Relaxed surfaces of AlV3O9 (C2/c)

Miller indices refer to the conventional cell with roughly a = 14.2 Å, b = 7.0 Å, c = 10.1 Å, beta = 125.9°. A slab's termination, or an adsorbate's site, needn't be the most stable one. Unless it was free, the lattice is the bulk crystal's, which may come from another functional.

A (100) slab with H2O added as an adsorbate (4 Al, 2 H, 37 O and 12 V atoms), relaxed in r2SCAN with the first 37 atoms held:
55
Lattice="6.8535 0 0 0 9.838 0 0 0 25.7733" pbc="T T F"
O 5.991 5.005 6.128
O 0.647 0.018 6.306
O 6.791 7.437 7.313
Al 0.668 1.4 7.42
O 6.542 2.768 7.371
V 5.776 4.355 7.535
V 0.875 8.674 7.532
O 2.561 8.206 7.736
O 2.354 1.575 7.804
O 4.124 3.591 7.832
O 4.535 6.093 8.113
O 0.2 0.15 8.776
V 3.429 2.406 8.816
V 3.518 7.146 8.833
O 6.839 4.942 8.859
O 4.566 1.313 9.656
O 2.287 6.232 9.656
O 2.578 3.174 9.992
O 4.275 8.093 9.992
V 6.147 0.783 10.233
V 0.707 5.702 10.233
O 0.243 2.048 10.732
O 6.611 6.967 10.732
O 0.888 4.59 11.45
O 5.966 9.509 11.45
Al 1.713 2.894 11.637
Al 5.14 7.813 11.637
O 2.539 1.198 11.823
O 4.314 6.117 11.823
O 3.184 3.74 12.541
O 3.67 8.659 12.541
V 2.72 0.086 13.04
V 4.133 5.005 13.04
O 0.849 2.614 13.282
O 6.005 7.533 13.282
O 5.714 4.475 13.617
O 1.139 9.394 13.617
O 3.59 0.932 14.325
O 3.349 5.723 14.435
V 0.018 8.309 14.433
V 0.054 3.492 14.468
O 1.042 4.495 15.29
O 0.711 7.069 15.404
O 5.946 2.367 15.493
O 5.811 9.085 15.517
O 3.1 8.031 15.632
V 4.269 1.845 15.724
V 2.383 6.452 15.682
O 3.392 3.113 16.044
Al 4.344 8.923 16.441
O 4.073 0.687 17.033
O 2.784 5.996 17.19
H 3.839 6.936 17.728
O 4.509 7.721 17.832
H 4.686 7.916 18.754

A (100) slab with H2O added as an adsorbate (4 Al, 2 H, 37 O and 12 V atoms), relaxed in r2SCAN with the first 37 atoms held:
55
Lattice="6.8535 0 0 0 9.838 0 0 0 25.7733" pbc="T T F"
O 5.991 5.005 6.128
O 0.647 0.018 6.306
O 6.791 7.437 7.313
Al 0.668 1.4 7.42
O 6.542 2.768 7.371
V 5.776 4.355 7.535
V 0.875 8.674 7.532
O 2.561 8.206 7.736
O 2.354 1.575 7.804
O 4.124 3.591 7.832
O 4.535 6.093 8.113
O 0.2 0.15 8.776
V 3.429 2.406 8.816
V 3.518 7.146 8.833
O 6.839 4.942 8.859
O 4.566 1.313 9.656
O 2.287 6.232 9.656
O 2.578 3.174 9.992
O 4.275 8.093 9.992
V 6.147 0.783 10.233
V 0.707 5.702 10.233
O 0.243 2.048 10.732
O 6.611 6.967 10.732
O 0.888 4.59 11.45
O 5.966 9.509 11.45
Al 1.713 2.894 11.637
Al 5.14 7.813 11.637
O 2.539 1.198 11.823
O 4.314 6.117 11.823
O 3.184 3.74 12.541
O 3.67 8.659 12.541
V 2.72 0.086 13.04
V 4.133 5.005 13.04
O 0.849 2.614 13.282
O 6.005 7.533 13.282
O 5.714 4.475 13.617
O 1.139 9.394 13.617
O 3.596 0.937 14.315
O 3.346 5.748 14.419
V 0.014 8.312 14.435
V 0.061 3.501 14.465
O 1.05 4.529 15.271
O 0.666 7.079 15.449
O 5.957 2.385 15.496
O 5.789 9.105 15.486
V 4.276 1.838 15.72
V 2.351 6.428 15.677
O 3.044 8.031 15.657
O 3.391 3.101 16.039
Al 4.328 8.906 16.417
O 4.063 0.671 17.012
O 2.789 5.944 17.156
H 3.978 6.875 17.657
O 4.637 7.647 17.754
H 5.513 7.294 17.94

A (100) slab with H2O added as an adsorbate (4 Al, 2 H, 37 O and 12 V atoms), relaxed in r2SCAN with the first 37 atoms held:
55
Lattice="6.8535 0 0 0 9.838 0 0 0 25.7733" pbc="T T F"
O 5.991 5.005 6.128
O 0.647 0.018 6.306
O 6.791 7.437 7.313
Al 0.668 1.4 7.42
O 6.542 2.768 7.371
V 5.776 4.355 7.535
V 0.875 8.674 7.532
O 2.561 8.206 7.736
O 2.354 1.575 7.804
O 4.124 3.591 7.832
O 4.535 6.093 8.113
O 0.2 0.15 8.776
V 3.429 2.406 8.816
V 3.518 7.146 8.833
O 6.839 4.942 8.859
O 4.566 1.313 9.656
O 2.287 6.232 9.656
O 2.578 3.174 9.992
O 4.275 8.093 9.992
V 6.147 0.783 10.233
V 0.707 5.702 10.233
O 0.243 2.048 10.732
O 6.611 6.967 10.732
O 0.888 4.59 11.45
O 5.966 9.509 11.45
Al 1.713 2.894 11.637
Al 5.14 7.813 11.637
O 2.539 1.198 11.823
O 4.314 6.117 11.823
O 3.184 3.74 12.541
O 3.67 8.659 12.541
V 2.72 0.086 13.04
V 4.133 5.005 13.04
O 0.849 2.614 13.282
O 6.005 7.533 13.282
O 5.714 4.475 13.617
O 1.139 9.394 13.617
O 3.508 0.714 14.418
V 0.173 3.606 14.449
O 3.449 6.038 14.406
V 0.037 8.341 14.413
O 1.238 4.673 14.994
O 0.956 7.223 15.422
O 5.874 9.227 15.423
O 3.688 3.297 15.548
V 2.605 6.683 15.728
Al 4.216 9.705 15.772
O 6.297 2.765 15.883
O 3.366 8.172 16.042
V 4.702 2.729 16.615
O 4.315 1.083 17.02
O 2.769 5.805 17.187
H 3.416 5.109 17.499
O 4.478 3.935 17.973
H 5.008 3.899 18.775

A (100) slab with NH3 added as an adsorbate (4 Al, 3 H, 1 N, 36 O and 12 V atoms), relaxed in r2SCAN with the first 37 atoms held:
56
Lattice="6.8535 0 0 0 9.838 0 0 0 25.7733" pbc="T T F"
O 5.991 5.005 6.128
O 0.647 0.018 6.306
O 6.791 7.437 7.313
Al 0.668 1.4 7.42
O 6.542 2.768 7.371
V 5.776 4.355 7.535
V 0.875 8.674 7.532
O 2.561 8.206 7.736
O 2.354 1.575 7.804
O 4.124 3.591 7.832
O 4.535 6.093 8.113
O 0.2 0.15 8.776
V 3.429 2.406 8.816
V 3.518 7.146 8.833
O 6.839 4.942 8.859
O 4.566 1.313 9.656
O 2.287 6.232 9.656
O 2.578 3.174 9.992
O 4.275 8.093 9.992
V 6.147 0.783 10.233
V 0.707 5.702 10.233
O 0.243 2.048 10.732
O 6.611 6.967 10.732
O 0.888 4.59 11.45
O 5.966 9.509 11.45
Al 1.713 2.894 11.637
Al 5.14 7.813 11.637
O 2.539 1.198 11.823
O 4.314 6.117 11.823
O 3.184 3.74 12.541
O 3.67 8.659 12.541
V 2.72 0.086 13.04
V 4.133 5.005 13.04
O 0.849 2.614 13.282
O 6.005 7.533 13.282
O 5.714 4.475 13.617
O 1.139 9.394 13.617
O 3.511 0.714 14.429
V 0.153 3.607 14.425
O 3.455 5.955 14.397
V 0.032 8.337 14.422
O 1.208 4.655 15.02
O 0.889 7.216 15.44
O 5.867 9.242 15.431
O 3.632 3.256 15.603
V 2.567 6.632 15.742
Al 4.189 9.626 15.747
O 6.26 2.747 15.89
O 3.347 8.139 16.071
V 4.689 2.635 16.584
O 4.269 1.03 17.025
O 2.729 5.779 17.106
H 3.847 4.707 17.81
N 4.562 4.008 18.122
H 5.44 4.5 18.261
H 4.276 3.621 19.015

A (100) slab with NH3 added as an adsorbate (4 Al, 3 H, 1 N, 36 O and 12 V atoms), relaxed in r2SCAN with the first 37 atoms held:
56
Lattice="6.8535 0 0 0 9.838 0 0 0 25.7733" pbc="T T F"
O 5.991 5.005 6.128
O 0.647 0.018 6.306
O 6.791 7.437 7.313
Al 0.668 1.4 7.42
O 6.542 2.768 7.371
V 5.776 4.355 7.535
V 0.875 8.674 7.532
O 2.561 8.206 7.736
O 2.354 1.575 7.804
O 4.124 3.591 7.832
O 4.535 6.093 8.113
O 0.2 0.15 8.776
V 3.429 2.406 8.816
V 3.518 7.146 8.833
O 6.839 4.942 8.859
O 4.566 1.313 9.656
O 2.287 6.232 9.656
O 2.578 3.174 9.992
O 4.275 8.093 9.992
V 6.147 0.783 10.233
V 0.707 5.702 10.233
O 0.243 2.048 10.732
O 6.611 6.967 10.732
O 0.888 4.59 11.45
O 5.966 9.509 11.45
Al 1.713 2.894 11.637
Al 5.14 7.813 11.637
O 2.539 1.198 11.823
O 4.314 6.117 11.823
O 3.184 3.74 12.541
O 3.67 8.659 12.541
V 2.72 0.086 13.04
V 4.133 5.005 13.04
O 0.849 2.614 13.282
O 6.005 7.533 13.282
O 5.714 4.475 13.617
O 1.139 9.394 13.617
O 3.576 0.94 14.331
O 3.35 5.72 14.43
V 0.009 8.323 14.431
V 0.056 3.508 14.457
O 1.038 4.567 15.247
O 5.754 9.177 15.389
O 5.948 2.406 15.5
O 0.621 7.124 15.516
V 4.278 1.817 15.737
V 2.302 6.367 15.695
O 3.052 7.964 15.721
O 3.376 3.059 16.086
Al 4.346 8.881 16.385
O 4.086 0.636 17.028
O 2.661 5.826 17.15
H 5.88 7.166 17.329
N 5.031 7.595 17.704
H 4.338 6.845 17.814
H 5.259 7.962 18.622

A (100) slab (4 Al, 36 O and 12 V atoms), relaxed in HSE06+D4 with the first 37 atoms held:
52
Lattice="6.8535 0 0 0 9.838 0 0 0 25.7733" pbc="T T F"
O 5.991 5.005 6.128
O 0.647 0.018 6.306
O 6.791 7.437 7.313
Al 0.668 1.4 7.42
O 6.542 2.768 7.371
V 5.776 4.355 7.535
V 0.875 8.674 7.532
O 2.561 8.206 7.736
O 2.354 1.575 7.804
O 4.124 3.591 7.832
O 4.535 6.093 8.113
O 0.2 0.15 8.776
V 3.429 2.406 8.816
V 3.518 7.146 8.833
O 6.839 4.942 8.859
O 4.566 1.313 9.656
O 2.287 6.232 9.656
O 2.578 3.174 9.992
O 4.275 8.093 9.992
V 6.147 0.783 10.233
V 0.707 5.702 10.233
O 0.243 2.048 10.732
O 6.611 6.967 10.732
O 0.888 4.59 11.45
O 5.966 9.509 11.45
Al 1.713 2.894 11.637
Al 5.14 7.813 11.637
O 2.539 1.198 11.823
O 4.314 6.117 11.823
O 3.184 3.74 12.541
O 3.67 8.659 12.541
V 2.72 0.086 13.04
V 4.133 5.005 13.04
O 0.849 2.614 13.282
O 6.005 7.533 13.282
O 5.714 4.475 13.617
O 1.139 9.394 13.617
V 0.078 3.543 14.425
O 3.4 5.748 14.4
V 0.015 8.29 14.43
O 3.628 0.703 14.485
O 1.079 4.559 15.16
O 0.738 7.109 15.378
O 5.81 9.105 15.45
O 5.956 2.483 15.5
V 4.291 2.021 15.73
V 2.378 6.373 15.721
Al 4.129 9.295 15.829
O 3.157 7.925 15.893
O 3.361 3.238 15.968
O 4.089 0.832 16.938
O 2.554 5.713 17.107

A (100) slab with H2O added as an adsorbate (4 Al, 2 H, 37 O and 12 V atoms), relaxed in HSE06+D4 with the first 37 atoms held:
55
Lattice="6.8535 0 0 0 9.838 0 0 0 25.7733" pbc="T T F"
O 5.991 5.005 6.128
O 0.647 0.018 6.306
O 6.791 7.437 7.313
Al 0.668 1.4 7.42
O 6.542 2.768 7.371
V 5.776 4.355 7.535
V 0.875 8.674 7.532
O 2.561 8.206 7.736
O 2.354 1.575 7.804
O 4.124 3.591 7.832
O 4.535 6.093 8.113
O 0.2 0.15 8.776
V 3.429 2.406 8.816
V 3.518 7.146 8.833
O 6.839 4.942 8.859
O 4.566 1.313 9.656
O 2.287 6.232 9.656
O 2.578 3.174 9.992
O 4.275 8.093 9.992
V 6.147 0.783 10.233
V 0.707 5.702 10.233
O 0.243 2.048 10.732
O 6.611 6.967 10.732
O 0.888 4.59 11.45
O 5.966 9.509 11.45
Al 1.713 2.894 11.637
Al 5.14 7.813 11.637
O 2.539 1.198 11.823
O 4.314 6.117 11.823
O 3.184 3.74 12.541
O 3.67 8.659 12.541
V 2.72 0.086 13.04
V 4.133 5.005 13.04
O 0.849 2.614 13.282
O 6.005 7.533 13.282
O 5.714 4.475 13.617
O 1.139 9.394 13.617
O 3.544 0.916 14.327
O 3.34 5.726 14.426
V 0.064 8.275 14.398
V 0.006 3.428 14.456
O 0.818 7.02 15.302
O 5.875 2.28 15.423
O 0.95 4.336 15.356
O 3.209 8.086 15.643
O 5.938 9.016 15.558
V 4.224 1.82 15.725
V 2.493 6.546 15.672
O 3.383 3.081 16.08
Al 4.475 8.916 16.479
O 4.116 0.662 17.026
O 2.841 6.029 17.152
H 4 6.908 17.711
O 4.681 7.66 17.833
H 5.528 7.287 18.088

A (100) slab with NH3 added as an adsorbate (4 Al, 3 H, 1 N, 36 O and 12 V atoms), relaxed in HSE06+D4 with the first 37 atoms held:
56
Lattice="6.8535 0 0 0 9.838 0 0 0 25.7733" pbc="T T F"
O 5.991 5.005 6.128
O 0.647 0.018 6.306
O 6.791 7.437 7.313
Al 0.668 1.4 7.42
O 6.542 2.768 7.371
V 5.776 4.355 7.535
V 0.875 8.674 7.532
O 2.561 8.206 7.736
O 2.354 1.575 7.804
O 4.124 3.591 7.832
O 4.535 6.093 8.113
O 0.2 0.15 8.776
V 3.429 2.406 8.816
V 3.518 7.146 8.833
O 6.839 4.942 8.859
O 4.566 1.313 9.656
O 2.287 6.232 9.656
O 2.578 3.174 9.992
O 4.275 8.093 9.992
V 6.147 0.783 10.233
V 0.707 5.702 10.233
O 0.243 2.048 10.732
O 6.611 6.967 10.732
O 0.888 4.59 11.45
O 5.966 9.509 11.45
Al 1.713 2.894 11.637
Al 5.14 7.813 11.637
O 2.539 1.198 11.823
O 4.314 6.117 11.823
O 3.184 3.74 12.541
O 3.67 8.659 12.541
V 2.72 0.086 13.04
V 4.133 5.005 13.04
O 0.849 2.614 13.282
O 6.005 7.533 13.282
O 5.714 4.475 13.617
O 1.139 9.394 13.617
O 3.549 0.912 14.335
V 0.027 3.466 14.446
O 3.326 5.708 14.415
V 0.038 8.303 14.399
O 0.986 4.45 15.278
O 0.695 7.093 15.437
O 5.836 9.139 15.404
O 5.894 2.353 15.457
V 4.254 1.794 15.736
V 2.372 6.426 15.687
O 3.139 7.972 15.726
O 3.369 3.017 16.112
Al 4.436 8.87 16.401
O 4.128 0.611 17.022
O 2.675 5.847 17.12
H 5.956 7.116 17.276
N 5.122 7.543 17.683
H 4.427 6.799 17.796
H 5.377 7.887 18.601
